Relaxed crystal structures

Li3Pd4Sb (I4/mmm), relaxed in r2SCAN+rVV10:
{"group": "I4/mmm", "cell": {"a": 4.405, "c": 11.703}, "sites": [["Li", "2a", 0, 0, 0], ["Li", "4e", 0, 0, 0.2457], ["Pd", "8g", 0, 0.5, 0.1292], ["Sb", "2b", 0, 0, 0.5]]}

Li3Pd4Sb (Im-3m), relaxed in r2SCAN+rVV10:
{"group": "Im-3m", "cell": {"a": 6.128}, "sites": [["Sb", "2a", 0, 0, 0], ["Li", "6b", 0, 0.5, 0.5], ["Pd", "8c", 0.25, 0.25, 0.25]]}

Li3Pd4Te (Im-3m), relaxed in r2SCAN+rVV10:
{"group": "Im-3m", "cell": {"a": 6.158}, "sites": [["Te", "2a", 0, 0, 0], ["Li", "6b", 0, 0.5, 0.5], ["Pd", "8c", 0.25, 0.25, 0.25]]}

Li3Pd4Te (I4/mmm), relaxed in r2SCAN+rVV10:
{"group": "I4/mmm", "cell": {"a": 4.43, "c": 11.771}, "sites": [["Li", "2a", 0, 0, 0], ["Li", "4e", 0, 0, 0.247], ["Pd", "8g", 0, 0.5, 0.13], ["Te", "2b", 0, 0, 0.5]]}

Hf4C3Sb (P63/mmc), relaxed in r2SCAN+rVV10:
{"group": "P6_3/mmc", "cell": {"a": 3.334, "c": 24.452}, "sites": [["Hf", "4e", 0, 0, 0.157], ["Hf", "4f", "1/3", "2/3", 0.0524], ["C", "2a", 0, 0, 0], ["C", "4f", "1/3", "2/3", 0.6103], ["Sb", "2c", "1/3", "2/3", 0.25]]}

Sc4SbS3 (R-3m), relaxed in r2SCAN+rVV10:
{"group": "R-3m", "cell": {"a": 3.768, "c": 37.473}, "sites": [["Sb", "3a", 0, 0, 0], ["Sc", "6c", 0, 0, 0.1272], ["S", "6c", 0, 0, 0.245], ["Sc", "6c", 0, 0, 0.3834], ["S", "3b", 0, 0, 0.5]]}

Ca4Au3Sb (I4/mmm), relaxed in r2SCAN+rVV10:
{"group": "I4/mmm", "cell": {"a": 5.201, "c": 14.378}, "sites": [["Ca", "8g", 0, 0.5, 0.1287], ["Au", "2a", 0, 0, 0], ["Au", "4e", 0, 0, 0.2456], ["Sb", "2b", 0, 0, 0.5]]}

Ca4Au3Sb (Im-3m), relaxed in r2SCAN+rVV10:
{"group": "Im-3m", "cell": {"a": 7.299}, "sites": [["Sb", "2a", 0, 0, 0], ["Au", "6b", 0, 0.5, 0.5], ["Ca", "8c", 0.25, 0.25, 0.25]]}
